Relaxed structures: Pt5InGe

One point defect at a time was put into Pt5InGe: In vacancy; Pt vacancy (12-fold site). The perfect cell has 28 atoms. Its lattice was held, and the atoms relaxed.

A neutral In vacancy in Pt5InGe (P4/mmm), 28-atom cell, relaxed in r2SCAN:
{"group": "I4/mmm", "cell": {"a": 7.983, "c": 14.364}, "sites": [["Ge", "8f", 0.25, 0.25, 0.25], ["In", "2a", 0, 0, 0], ["In", "4c", 0, 0.5, 0], ["Pt", "8h", 0.2427, 0.2427, 0.5], ["Pt", "16n", 0, 0.2439, 0.3587], ["Pt", "16n", 0, 0.2521, 0.1418]]}

A neutral In vacancy in Pt5InGe (P4/mmm), 28-atom cell, relaxed in PBEsol:
{"group": "I4/mmm", "cell": {"a": 7.953, "c": 14.264}, "sites": [["Ge", "8f", 0.25, 0.25, 0.25], ["In", "2b", 0, 0, 0.5], ["In", "4c", 0, 0.5, 0], ["Pt", "8h", 0.2425, 0.2425, 0], ["Pt", "16n", 0, 0.2434, 0.1408], ["Pt", "16n", 0, 0.2521, 0.3585]]}

A neutral In vacancy in Pt5InGe (P4/mmm), 28-atom cell, relaxed in r2SCAN+SOC:
{"group": "I4/mmm", "cell": {"a": 7.98, "c": 14.353}, "sites": [["Ge", "8f", 0.25, 0.25, 0.25], ["In", "2a", 0, 0, 0], ["In", "4c", 0, 0.5, 0], ["Pt", "8h", 0.2421, 0.2421, 0.5], ["Pt", "16n", 0, 0.2436, 0.3592], ["Pt", "16n", 0, 0.252, 0.1416]]}

A neutral Pt vacancy (12-fold site) in Pt5InGe (P4/mmm), 28-atom cell, relaxed in r2SCAN:
{"group": "I4/mmm", "cell": {"a": 7.983, "c": 14.364}, "sites": [["Ge", "4d", 0, 0.5, 0.25], ["Ge", "4e", 0, 0, 0.2483], ["In", "8h", 0.2409, 0.2409, 0], ["Pt", "2b", 0, 0, 0.5], ["Pt", "4c", 0, 0.5, 0], ["Pt", "16n", 0, 0.2492, 0.3579], ["Pt", "16n", 0, 0.2504, 0.1425]]}

A neutral Pt vacancy (12-fold site) in Pt5InGe (P4/mmm), 28-atom cell, relaxed in PBEsol:
{"group": "I4/mmm", "cell": {"a": 7.953, "c": 14.264}, "sites": [["Ge", "4d", 0, 0.5, 0.25], ["Ge", "4e", 0, 0, 0.2487], ["In", "8h", 0.2404, 0.2404, 0], ["Pt", "2b", 0, 0, 0.5], ["Pt", "4c", 0, 0.5, 0], ["Pt", "16n", 0, 0.2492, 0.3585], ["Pt", "16n", 0, 0.2506, 0.1427]]}

A neutral Pt vacancy (12-fold site) in Pt5InGe (P4/mmm), 28-atom cell, relaxed in r2SCAN+SOC:
{"group": "I4/mmm", "cell": {"a": 7.98, "c": 14.353}, "sites": [["Ge", "4d", 0, 0.5, 0.25], ["Ge", "4e", 0, 0, 0.2482], ["In", "8h", 0.2404, 0.2404, 0], ["Pt", "2b", 0, 0, 0.5], ["Pt", "4c", 0, 0.5, 0], ["Pt", "16n", 0, 0.2491, 0.3582], ["Pt", "16n", 0, 0.2507, 0.1425]]}
